Relaxed structures from a DFT study of the reaction Si3H8(g) → Si2H5* + SiH3* (dissociative adsorption) at the two atoms of one dimer (bare Ge and bare Ge) on otherwise Cl-covered Ge(001)-2×1

They can include metastable forms and reference structures, such as a clean host or a free molecule. Learned potentials proposed many of the starting structures, and made any amorphous part.

A molecule (8 H and 3 Si atoms), relaxed in r2SCAN+rVV10:
11
pbc="F F F"
Si -0.796 0.014 0.567
Si -0.817 0.124 -1.766
H -2.204 0.123 -2.298
H -0.134 1.362 -2.22
H -0.095 -1.046 -2.327
Si 1.399 -0.133 1.352
H 1.444 -0.137 2.836
H 2.031 -1.381 0.853
H 2.189 1.023 0.856
H -1.449 1.226 1.131
H -1.567 -1.176 1.018

A slab (14 Cl, 112 Ge, 40 H and 3 Si atoms), relaxed in r2SCAN+rVV10 with the first 64 atoms held:
169
Lattice="16.001 0 0 0 16.001 0 0 0 27.5" pbc="T T F"
H 2 0.829 6
H 6 0.829 6
H 10.001 0.829 6
H 14.001 0.829 6
H 2 3.171 6
H 6 3.171 6
H 10.001 3.171 6
H 14.001 3.171 6
H 2 4.829 6
H 6 4.829 6
H 10.001 4.829 6
H 14.001 4.829 6
H 2 7.171 6
H 6 7.171 6
H 10.001 7.171 6
H 14.001 7.171 6
H 2 8.83 6
H 6 8.83 6
H 10.001 8.83 6
H 14.001 8.83 6
H 2 11.172 6
H 6 11.172 6
H 10.001 11.172 6
H 14.001 11.172 6
H 2 12.83 6
H 6 12.83 6
H 10.001 12.83 6
H 14.001 12.83 6
H 2 15.172 6
H 6 15.172 6
H 10.001 15.172 6
H 14.001 15.172 6
Ge 2 2 7
Ge 6 2 7
Ge 10.001 2 7
Ge 14.001 2 7
Ge 2 6 7
Ge 6 6 7
Ge 10.001 6 7
Ge 14.001 6 7
Ge 2 10.001 7
Ge 6 10.001 7
Ge 10.001 10.001 7
Ge 14.001 10.001 7
Ge 2 14.001 7
Ge 6 14.001 7
Ge 10.001 14.001 7
Ge 14.001 14.001 7
Ge 0 2 8.414
Ge 4 2 8.414
Ge 8.001 2 8.414
Ge 12.001 2 8.414
Ge 0 6 8.414
Ge 4 6 8.414
Ge 8.001 6 8.414
Ge 12.001 6 8.414
Ge 0 10.001 8.414
Ge 4 10.001 8.414
Ge 8.001 10.001 8.414
Ge 12.001 10.001 8.414
Ge 0 14.001 8.414
Ge 4 14.001 8.414
Ge 8.001 14.001 8.414
Ge 12.001 14.001 8.414
Ge 4.029 -0.001 9.824
Ge 7.974 0.002 9.821
Ge 12.031 0.001 9.819
Ge 15.976 0 9.819
Ge 4.028 4 9.822
Ge 7.976 4.001 9.824
Ge 12.031 3.997 9.818
Ge 15.968 4.002 9.825
Ge 4.026 8.002 9.823
Ge 7.978 8.003 9.821
Ge 12.029 8.004 9.824
Ge 15.968 8.001 9.822
Ge 4.03 11.998 9.827
Ge 7.977 11.998 9.829
Ge 12.021 11.998 9.827
Ge 15.964 11.998 9.827
Ge 10.003 0.009 11.153
Ge 1.999 3.997 11.157
Ge 10.007 4.001 11.156
Ge 1.997 7.999 11.156
Ge 10 8.016 11.161
Ge 1.997 12 11.157
Ge 9.998 11.991 11.18
Ge 2 15.997 11.159
Ge 6.004 -0.001 11.31
Ge 14.006 0 11.303
Ge 6.001 4.001 11.309
Ge 13.993 4.009 11.313
Ge 6.003 8.005 11.304
Ge 14.002 8.003 11.312
Ge 6.006 11.994 11.319
Ge 13.989 11.986 11.319
Ge 1.998 1.996 12.533
Ge 10.006 2.005 12.536
Ge 1.998 5.998 12.533
Ge 10.043 6.009 12.516
Ge 1.992 10 12.532
Ge 1.998 13.997 12.538
Ge 10.004 14.012 12.523
Ge 10.019 9.993 12.579
Ge 6.003 2.001 12.766
Ge 13.997 1.999 12.756
Ge 5.997 6.01 12.759
Ge 13.954 6.007 12.772
Ge 6.009 9.988 12.784
Ge 13.947 9.991 12.788
Ge 6.006 13.999 12.768
Ge 14.001 14.001 12.755
Ge 0.064 5.992 14.049
Ge 8.111 5.999 14.029
Ge 0.083 1.996 14.072
Ge 3.91 1.995 14.074
Ge 8.093 2.002 14.081
Ge 11.918 2.008 14.081
Ge 3.908 6 14.086
Ge 11.889 6.158 14.126
Ge 0.064 10.008 14.058
Ge 3.904 9.996 14.078
Ge 8.092 9.983 14.137
Ge 0.084 13.997 14.08
Ge 3.914 14 14.078
Ge 8.102 13.999 14.073
Ge 11.913 13.999 14.061
Ge 11.888 9.832 14.168
Ge 9.013 7.959 15.201
Ge 8.751 0.001 15.33
Ge 11.273 -0.001 15.33
Ge 0.724 4.003 15.319
Ge 3.243 3.992 15.322
Ge 8.791 4.016 15.285
Ge 11.311 4.062 15.272
Ge 0.693 7.997 15.296
Ge 3.209 8.001 15.319
Ge 0.737 11.992 15.331
Ge 3.258 11.998 15.327
Ge 8.8 12.016 15.332
Ge 11.335 11.96 15.283
Ge 0.736 15.999 15.331
Ge 3.257 15.998 15.333
Ge 11.515 7.97 15.851
H 8.105 7.555 16.719
Cl 15.998 4.003 17.346
Cl 8.059 4.136 17.327
Cl 11.976 4.068 17.331
Cl 15.925 7.994 17.312
H 6.673 9.364 17.318
Cl 4.018 11.977 17.347
Cl 12.148 12.128 17.286
Cl 0.002 -0.001 17.355
Cl 8.008 0.047 17.352
Cl 12 0.019 17.356
Cl 3.962 3.968 17.357
Cl 3.838 8.008 17.396
Cl 0.035 11.988 17.367
Cl 8.033 12.177 17.36
Cl 3.994 15.993 17.356
H 10.327 10.079 17.863
Si 7.616 8.413 17.951
H 5.747 5.874 18.615
Si 9.539 9.362 18.886
Si 6.634 6.8 19.343
H 10.333 8.244 19.453
H 7.738 6.081 20.02
H 9.103 10.279 19.966
H 5.87 7.597 20.338

A slab (14 Cl, 112 Ge, 40 H and 3 Si atoms), relaxed in r2SCAN+rVV10 with the first 64 atoms held:
169
Lattice="16.001 0 0 0 16.001 0 0 0 27.5" pbc="T T F"
H 2 0.829 6
H 6 0.829 6
H 10.001 0.829 6
H 14.001 0.829 6
H 2 3.171 6
H 6 3.171 6
H 10.001 3.171 6
H 14.001 3.171 6
H 2 4.829 6
H 6 4.829 6
H 10.001 4.829 6
H 14.001 4.829 6
H 2 7.171 6
H 6 7.171 6
H 10.001 7.171 6
H 14.001 7.171 6
H 2 8.83 6
H 6 8.83 6
H 10.001 8.83 6
H 14.001 8.83 6
H 2 11.172 6
H 6 11.172 6
H 10.001 11.172 6
H 14.001 11.172 6
H 2 12.83 6
H 6 12.83 6
H 10.001 12.83 6
H 14.001 12.83 6
H 2 15.172 6
H 6 15.172 6
H 10.001 15.172 6
H 14.001 15.172 6
Ge 2 2 7
Ge 6 2 7
Ge 10.001 2 7
Ge 14.001 2 7
Ge 2 6 7
Ge 6 6 7
Ge 10.001 6 7
Ge 14.001 6 7
Ge 2 10.001 7
Ge 6 10.001 7
Ge 10.001 10.001 7
Ge 14.001 10.001 7
Ge 2 14.001 7
Ge 6 14.001 7
Ge 10.001 14.001 7
Ge 14.001 14.001 7
Ge 0 2 8.414
Ge 4 2 8.414
Ge 8.001 2 8.414
Ge 12.001 2 8.414
Ge 0 6 8.414
Ge 4 6 8.414
Ge 8.001 6 8.414
Ge 12.001 6 8.414
Ge 0 10.001 8.414
Ge 4 10.001 8.414
Ge 8.001 10.001 8.414
Ge 12.001 10.001 8.414
Ge 0 14.001 8.414
Ge 4 14.001 8.414
Ge 8.001 14.001 8.414
Ge 12.001 14.001 8.414
Ge 4.028 0.001 9.823
Ge 7.974 -0.001 9.821
Ge 12.031 0.001 9.819
Ge 15.974 -0.001 9.82
Ge 4.029 4.001 9.824
Ge 7.978 4.002 9.824
Ge 12.026 4.001 9.824
Ge 15.966 4.001 9.823
Ge 4.027 8 9.822
Ge 7.978 8.001 9.82
Ge 12.029 8.001 9.825
Ge 15.967 8.001 9.821
Ge 4.029 11.999 9.825
Ge 7.977 12 9.826
Ge 12.026 11.999 9.825
Ge 15.966 11.999 9.826
Ge 2 0 11.158
Ge 10.004 0.002 11.153
Ge 1.996 3.996 11.154
Ge 10.001 4.01 11.168
Ge 1.997 8 11.154
Ge 9.999 8.004 11.163
Ge 1.998 12 11.157
Ge 10.002 11.995 11.17
Ge 6.002 0.003 11.308
Ge 6.006 4.002 11.311
Ge 13.994 4.01 11.316
Ge 6.004 8.001 11.303
Ge 14.002 8 11.314
Ge 6.005 11.997 11.312
Ge 13.992 11.987 11.319
Ge 14.004 15.998 11.305
Ge 1.998 1.999 12.535
Ge 9.999 1.999 12.528
Ge 1.992 5.997 12.525
Ge 1.994 9.999 12.532
Ge 1.998 14.001 12.533
Ge 10.013 14.006 12.53
Ge 10.033 6.014 12.55
Ge 10.02 9.994 12.555
Ge 6.006 2.003 12.769
Ge 14.001 1.998 12.754
Ge 6.009 6.009 12.765
Ge 13.961 6.006 12.781
Ge 6.005 9.991 12.771
Ge 13.952 9.99 12.784
Ge 6 14.002 12.761
Ge 13.994 13.998 12.76
Ge 0.084 2 14.078
Ge 3.912 1.998 14.075
Ge 8.097 2.007 14.085
Ge 11.913 2 14.061
Ge 0.074 5.995 14.061
Ge 3.909 5.995 14.061
Ge 8.103 6.005 14.087
Ge 11.898 6.156 14.142
Ge 11.884 9.84 14.145
Ge 0.069 9.999 14.06
Ge 3.908 10.001 14.077
Ge 8.093 9.989 14.1
Ge 0.083 14.002 14.072
Ge 3.911 14.003 14.076
Ge 8.096 14.01 14.058
Ge 11.915 13.987 14.09
Ge 9.017 7.995 15.208
Ge 0.736 -0.002 15.33
Ge 3.257 0 15.332
Ge 8.749 0.001 15.329
Ge 11.27 0 15.33
Ge 0.739 4.005 15.327
Ge 3.259 4 15.323
Ge 8.8 4.009 15.319
Ge 11.331 4.043 15.271
Ge 0.722 7.998 15.311
Ge 3.243 7.991 15.307
Ge 11.294 11.937 15.294
Ge 0.724 11.995 15.318
Ge 3.243 12.003 15.323
Ge 8.77 12.017 15.299
Ge 11.523 7.995 15.835
H 8.076 7.934 16.789
Cl 12.13 3.905 17.281
Cl 4.005 4.003 17.346
Cl 8.023 4.091 17.346
Cl 4.005 7.943 17.336
Cl 15.967 7.998 17.333
Cl 15.994 11.996 17.345
Cl 7.967 12.144 17.313
Cl 3.996 0.001 17.354
Cl 8.006 0.028 17.351
Cl 0.032 4.007 17.361
Cl 11.945 11.944 17.36
Cl 3.951 12.019 17.362
Cl 0.001 15.998 17.353
Cl 11.995 15.993 17.358
H 9.5 9.609 17.745
H 10.531 5.968 18.231
Si 8.608 8.504 18.172
H 5.867 10.149 18.504
Si 9.804 6.785 19.224
Si 6.72 9.275 19.33
H 5.977 8.101 19.843
H 8.86 5.961 20.014
H 10.757 7.475 20.128
H 7.312 10.03 20.465

A slab (14 Cl, 112 Ge, 40 H and 3 Si atoms), relaxed in r2SCAN+rVV10 with the first 64 atoms held:
169
Lattice="16.001 0 0 0 16.001 0 0 0 27.5" pbc="T T F"
H 2 0.829 6
H 6 0.829 6
H 10.001 0.829 6
H 14.001 0.829 6
H 2 3.171 6
H 6 3.171 6
H 10.001 3.171 6
H 14.001 3.171 6
H 2 4.829 6
H 6 4.829 6
H 10.001 4.829 6
H 14.001 4.829 6
H 2 7.171 6
H 6 7.171 6
H 10.001 7.171 6
H 14.001 7.171 6
H 2 8.83 6
H 6 8.83 6
H 10.001 8.83 6
H 14.001 8.83 6
H 2 11.172 6
H 6 11.172 6
H 10.001 11.172 6
H 14.001 11.172 6
H 2 12.83 6
H 6 12.83 6
H 10.001 12.83 6
H 14.001 12.83 6
H 2 15.172 6
H 6 15.172 6
H 10.001 15.172 6
H 14.001 15.172 6
Ge 2 2 7
Ge 6 2 7
Ge 10.001 2 7
Ge 14.001 2 7
Ge 2 6 7
Ge 6 6 7
Ge 10.001 6 7
Ge 14.001 6 7
Ge 2 10.001 7
Ge 6 10.001 7
Ge 10.001 10.001 7
Ge 14.001 10.001 7
Ge 2 14.001 7
Ge 6 14.001 7
Ge 10.001 14.001 7
Ge 14.001 14.001 7
Ge 0 2 8.414
Ge 4 2 8.414
Ge 8.001 2 8.414
Ge 12.001 2 8.414
Ge 0 6 8.414
Ge 4 6 8.414
Ge 8.001 6 8.414
Ge 12.001 6 8.414
Ge 0 10.001 8.414
Ge 4 10.001 8.414
Ge 8.001 10.001 8.414
Ge 12.001 10.001 8.414
Ge 0 14.001 8.414
Ge 4 14.001 8.414
Ge 8.001 14.001 8.414
Ge 12.001 14.001 8.414
Ge 4.027 -0.001 9.823
Ge 7.975 0.001 9.822
Ge 12.033 -0.001 9.819
Ge 15.975 0.001 9.822
Ge 4.026 4.001 9.824
Ge 7.976 4.001 9.824
Ge 12.028 4.001 9.823
Ge 15.965 4.002 9.826
Ge 4.025 8.001 9.822
Ge 7.978 8.001 9.82
Ge 12.03 8 9.825
Ge 15.966 8 9.822
Ge 4.027 12 9.825
Ge 7.976 12 9.824
Ge 12.028 12 9.824
Ge 15.967 11.999 9.825
Ge 2 0 11.161
Ge 10.006 0 11.153
Ge 1.996 3.999 11.158
Ge 10.003 4.002 11.164
Ge 1.996 8.001 11.155
Ge 10 7.999 11.161
Ge 1.997 12.002 11.158
Ge 10.002 11.996 11.165
Ge 14.003 0.004 11.308
Ge 6.002 4.002 11.309
Ge 13.993 4.013 11.321
Ge 6.003 8.002 11.301
Ge 14.001 8 11.317
Ge 6.004 11.999 11.311
Ge 13.996 11.989 11.319
Ge 6.001 15.998 11.307
Ge 2 2.001 12.537
Ge 10.016 1.997 12.53
Ge 1.991 6.001 12.531
Ge 10.024 6.003 12.543
Ge 1.995 10 12.533
Ge 10.034 9.993 12.546
Ge 1.999 14 12.538
Ge 10.002 14.003 12.527
Ge 5.997 1.998 12.76
Ge 13.994 2.004 12.766
Ge 5.999 6.01 12.762
Ge 13.956 6.009 12.789
Ge 6.005 9.993 12.766
Ge 13.964 9.992 12.785
Ge 6.005 13.998 12.768
Ge 14.001 14.002 12.757
Ge 0.085 2 14.076
Ge 3.912 2 14.081
Ge 8.094 1.99 14.053
Ge 11.913 2.017 14.097
Ge 0.072 6.002 14.067
Ge 3.905 6 14.072
Ge 8.091 6.001 14.077
Ge 11.881 6.154 14.14
Ge 11.896 9.85 14.141
Ge 0.077 10 14.069
Ge 3.91 10.001 14.073
Ge 8.102 10.004 14.08
Ge 0.085 14 14.08
Ge 3.913 14.002 14.079
Ge 8.098 13.995 14.079
Ge 11.912 14 14.065
Ge 9.018 7.999 15.164
Ge 0.737 0 15.332
Ge 3.259 0 15.335
Ge 8.745 -0.001 15.326
Ge 11.267 0 15.332
Ge 0.731 4.006 15.325
Ge 3.252 4.003 15.331
Ge 8.753 3.984 15.298
Ge 11.28 4.066 15.302
Ge 0.73 8 15.326
Ge 3.257 8.001 15.325
Ge 0.738 11.995 15.329
Ge 3.258 12 15.328
Ge 8.791 11.998 15.323
Ge 11.326 11.958 15.28
Ge 11.508 8.004 15.817
H 8.141 8.08 16.761
Cl 7.894 3.889 17.287
Cl 15.995 4.005 17.35
Cl 4.065 8 17.333
Cl 15.949 8 17.34
Cl 7.976 11.959 17.333
Cl 12.141 12.086 17.286
Cl 8.002 15.984 17.348
Cl 0 0.001 17.355
Cl 3.996 0 17.358
Cl 11.988 0.009 17.362
Cl 3.973 4.015 17.362
Cl 11.933 4.084 17.369
Cl 0.032 11.991 17.364
Cl 3.99 11.993 17.355
H 9.449 6.304 17.736
Si 8.662 7.49 18.135
H 10.341 10.1 18.094
H 7.371 7.088 18.743
H 12.613 7.513 19.15
Si 9.924 9.167 19.164
H 9.041 9.867 20.132
Si 11.773 8.157 20.188
H 12.554 9.187 20.915
H 11.294 7.131 21.147

A slab (14 Cl, 112 Ge, 40 H and 3 Si atoms), relaxed in r2SCAN+rVV10 with the first 64 atoms held:
169
Lattice="16.001 0 0 0 16.001 0 0 0 27.5" pbc="T T F"
H 2 0.829 6
H 6 0.829 6
H 10.001 0.829 6
H 14.001 0.829 6
H 2 3.171 6
H 6 3.171 6
H 10.001 3.171 6
H 14.001 3.171 6
H 2 4.829 6
H 6 4.829 6
H 10.001 4.829 6
H 14.001 4.829 6
H 2 7.171 6
H 6 7.171 6
H 10.001 7.171 6
H 14.001 7.171 6
H 2 8.83 6
H 6 8.83 6
H 10.001 8.83 6
H 14.001 8.83 6
H 2 11.172 6
H 6 11.172 6
H 10.001 11.172 6
H 14.001 11.172 6
H 2 12.83 6
H 6 12.83 6
H 10.001 12.83 6
H 14.001 12.83 6
H 2 15.172 6
H 6 15.172 6
H 10.001 15.172 6
H 14.001 15.172 6
Ge 2 2 7
Ge 6 2 7
Ge 10.001 2 7
Ge 14.001 2 7
Ge 2 6 7
Ge 6 6 7
Ge 10.001 6 7
Ge 14.001 6 7
Ge 2 10.001 7
Ge 6 10.001 7
Ge 10.001 10.001 7
Ge 14.001 10.001 7
Ge 2 14.001 7
Ge 6 14.001 7
Ge 10.001 14.001 7
Ge 14.001 14.001 7
Ge 0 2 8.414
Ge 4 2 8.414
Ge 8.001 2 8.414
Ge 12.001 2 8.414
Ge 0 6 8.414
Ge 4 6 8.414
Ge 8.001 6 8.414
Ge 12.001 6 8.414
Ge 0 10.001 8.414
Ge 4 10.001 8.414
Ge 8.001 10.001 8.414
Ge 12.001 10.001 8.414
Ge 0 14.001 8.414
Ge 4 14.001 8.414
Ge 8.001 14.001 8.414
Ge 12.001 14.001 8.414
Ge 4.026 0 9.822
Ge 7.971 0 9.821
Ge 12.028 0 9.821
Ge 15.974 0 9.822
Ge 4.029 4.002 9.827
Ge 7.97 4 9.821
Ge 12.023 3.999 9.823
Ge 15.968 4.002 9.825
Ge 4.029 8 9.822
Ge 7.973 8.002 9.821
Ge 12.028 8 9.819
Ge 15.974 8.001 9.823
Ge 4.034 11.999 9.825
Ge 7.977 12 9.825
Ge 12.03 12.002 9.819
Ge 15.973 11.998 9.827
Ge 2 0 11.161
Ge 9.999 0.001 11.155
Ge 1.996 4.001 11.16
Ge 9.994 4 11.159
Ge 2.001 8.001 11.159
Ge 10.002 8 11.152
Ge 2.006 12.001 11.159
Ge 10.008 12 11.159
Ge 5.998 0 11.308
Ge 14.002 0 11.306
Ge 6.004 4.008 11.317
Ge 13.991 4.006 11.313
Ge 6 8.001 11.309
Ge 14 8 11.307
Ge 6.007 11.993 11.317
Ge 13.994 11.995 11.314
Ge 1.996 2.002 12.537
Ge 9.995 1.998 12.532
Ge 1.993 6.001 12.537
Ge 9.988 6.002 12.524
Ge 2.013 10.001 12.537
Ge 10.018 9.998 12.526
Ge 2.002 14 12.537
Ge 10.003 14.003 12.529
Ge 5.999 2 12.764
Ge 13.998 2 12.761
Ge 6.016 6.012 12.778
Ge 13.973 6.007 12.771
Ge 6.025 9.99 12.779
Ge 13.981 9.992 12.772
Ge 6.002 14 12.763
Ge 14.001 14.001 12.762
Ge 0.084 2.001 14.08
Ge 3.909 2 14.078
Ge 8.085 2.002 14.079
Ge 11.909 1.999 14.071
Ge 0.07 5.997 14.074
Ge 3.912 5.997 14.075
Ge 8.11 6.063 14.094
Ge 11.872 6.056 14.075
Ge 8.132 9.939 14.071
Ge 11.895 9.941 14.103
Ge 0.084 10.01 14.059
Ge 3.926 9.997 14.09
Ge 0.089 14 14.077
Ge 3.914 14.001 14.081
Ge 8.092 14.001 14.072
Ge 11.912 14 14.074
Ge 0.738 -0.001 15.333
Ge 3.26 0.001 15.334
Ge 8.74 0 15.332
Ge 11.262 0 15.332
Ge 0.733 4.004 15.334
Ge 3.258 4.001 15.334
Ge 8.736 4.023 15.3
Ge 11.254 4.017 15.288
Ge 0.729 8.01 15.3
Ge 3.236 7.992 15.322
Ge 0.739 11.999 15.331
Ge 3.263 11.999 15.336
Ge 8.744 11.979 15.285
Ge 11.265 11.984 15.303
Ge 8.744 8.009 15.461
Ge 11.261 7.989 15.461
H 6.487 9.191 17.172
Cl 11.944 3.991 17.339
Cl 8.024 12.005 17.331
Cl 11.972 12.006 17.346
Cl 0.003 0.001 17.356
Cl 3.994 -0.001 17.358
Cl 12.001 0.003 17.354
Cl 4.006 3.997 17.354
Cl 8.056 4.024 17.352
Cl 15.984 4.025 17.354
H 13.395 6.787 17.442
Cl 3.802 7.931 17.404
Cl 0.061 8.077 17.352
Cl 4.006 11.985 17.359
Cl 15.991 12 17.351
Cl 8.002 15.997 17.355
Si 7.574 8.25 17.54
Si 12.258 7.715 17.622
H 6.99 6.929 17.88
H 12.702 9.023 18.15
H 11.224 7.106 18.49
H 10.105 9.794 18.68
Si 8.913 9.124 19.256
H 8.121 10.098 20.044
H 9.353 8.013 20.134

A slab (14 Cl, 112 Ge, 40 H and 3 Si atoms), relaxed in r2SCAN+rVV10 with the first 64 atoms held:
169
Lattice="16.001 0 0 0 16.001 0 0 0 27.5" pbc="T T F"
H 2 0.829 6
H 6 0.829 6
H 10.001 0.829 6
H 14.001 0.829 6
H 2 3.171 6
H 6 3.171 6
H 10.001 3.171 6
H 14.001 3.171 6
H 2 4.829 6
H 6 4.829 6
H 10.001 4.829 6
H 14.001 4.829 6
H 2 7.171 6
H 6 7.171 6
H 10.001 7.171 6
H 14.001 7.171 6
H 2 8.83 6
H 6 8.83 6
H 10.001 8.83 6
H 14.001 8.83 6
H 2 11.172 6
H 6 11.172 6
H 10.001 11.172 6
H 14.001 11.172 6
H 2 12.83 6
H 6 12.83 6
H 10.001 12.83 6
H 14.001 12.83 6
H 2 15.172 6
H 6 15.172 6
H 10.001 15.172 6
H 14.001 15.172 6
Ge 2 2 7
Ge 6 2 7
Ge 10.001 2 7
Ge 14.001 2 7
Ge 2 6 7
Ge 6 6 7
Ge 10.001 6 7
Ge 14.001 6 7
Ge 2 10.001 7
Ge 6 10.001 7
Ge 10.001 10.001 7
Ge 14.001 10.001 7
Ge 2 14.001 7
Ge 6 14.001 7
Ge 10.001 14.001 7
Ge 14.001 14.001 7
Ge 0 2 8.414
Ge 4 2 8.414
Ge 8.001 2 8.414
Ge 12.001 2 8.414
Ge 0 6 8.414
Ge 4 6 8.414
Ge 8.001 6 8.414
Ge 12.001 6 8.414
Ge 0 10.001 8.414
Ge 4 10.001 8.414
Ge 8.001 10.001 8.414
Ge 12.001 10.001 8.414
Ge 0 14.001 8.414
Ge 4 14.001 8.414
Ge 8.001 14.001 8.414
Ge 12.001 14.001 8.414
Ge 4.025 0 9.822
Ge 7.967 0 9.817
Ge 12.028 0 9.819
Ge 15.976 0 9.82
Ge 4.03 4.002 9.828
Ge 7.972 4.001 9.822
Ge 12.022 4.001 9.825
Ge 15.967 4.002 9.825
Ge 4.031 8 9.823
Ge 7.977 8.001 9.823
Ge 12.028 7.999 9.822
Ge 15.972 8.001 9.823
Ge 4.033 11.999 9.825
Ge 7.978 12 9.824
Ge 12.028 12.001 9.821
Ge 15.972 11.998 9.826
Ge 9.995 -0.001 11.146
Ge 1.999 0 11.162
Ge 1.996 3.999 11.159
Ge 9.994 4.004 11.165
Ge 2.001 8 11.158
Ge 10.004 7.994 11.163
Ge 2.003 12.001 11.16
Ge 10.006 11.993 11.163
Ge 5.997 0.002 11.306
Ge 14.004 0.001 11.302
Ge 6.006 4.009 11.318
Ge 13.993 4.009 11.315
Ge 6.003 8 11.31
Ge 14 7.998 11.31
Ge 6.007 11.995 11.315
Ge 13.996 11.993 11.313
Ge 1.996 2.001 12.539
Ge 9.991 1.992 12.522
Ge 1.994 6 12.535
Ge 9.994 6 12.547
Ge 2.008 10 12.535
Ge 10.016 9.992 12.538
Ge 2 14 12.538
Ge 9.995 14.005 12.521
Ge 6 2.001 12.764
Ge 14 1.999 12.757
Ge 6.023 6.012 12.782
Ge 13.973 6.009 12.781
Ge 6.024 9.993 12.774
Ge 13.986 9.991 12.775
Ge 6 14.003 12.761
Ge 14.003 14.003 12.756
Ge 0.083 2.001 14.082
Ge 3.91 2 14.079
Ge 8.088 2.004 14.076
Ge 11.905 2 14.054
Ge 0.076 5.999 14.077
Ge 3.914 5.996 14.069
Ge 8.111 6.063 14.116
Ge 11.882 6.066 14.104
Ge 8.122 9.948 14.082
Ge 0.087 10.005 14.07
Ge 3.924 10 14.078
Ge 11.902 9.953 14.108
Ge 0.086 14.002 14.079
Ge 3.913 14.002 14.08
Ge 8.088 14.008 14.071
Ge 11.91 14.016 14.055
Ge 0.738 0 15.335
Ge 3.259 0.001 15.335
Ge 8.742 0.004 15.331
Ge 11.263 0.006 15.325
Ge 0.736 4.003 15.334
Ge 3.259 4.002 15.332
Ge 8.746 4.015 15.309
Ge 11.266 4.005 15.295
Ge 0.742 8.004 15.316
Ge 3.256 7.995 15.316
Ge 0.742 12 15.331
Ge 3.264 11.998 15.333
Ge 8.743 11.989 15.286
Ge 11.258 12.006 15.276
Ge 8.747 8.021 15.466
Ge 11.266 8.015 15.479
Cl 11.976 3.822 17.329
Cl 8.074 11.989 17.343
Cl 11.95 12.059 17.324
Cl 12.014 15.976 17.341
Cl 0.007 0 17.359
Cl 4.004 4.002 17.353
Cl 8.053 3.977 17.356
Cl 15.993 4.022 17.356
H 13.282 6.653 17.392
Cl 0.054 8.041 17.365
Cl 3.943 7.952 17.363
Cl 0 11.996 17.355
Cl 4.008 11.983 17.355
Cl 3.992 15.999 17.359
Cl 8.003 15.991 17.353
H 6.72 9.142 17.637
Si 12.123 7.539 17.671
Si 7.876 8.222 17.69
H 11.021 6.708 18.233
H 7.483 6.886 18.191
H 8.967 8.797 18.513
H 13.806 10.055 18.702
Si 12.73 9.183 19.22
H 11.55 9.972 19.639
H 13.236 8.403 20.38
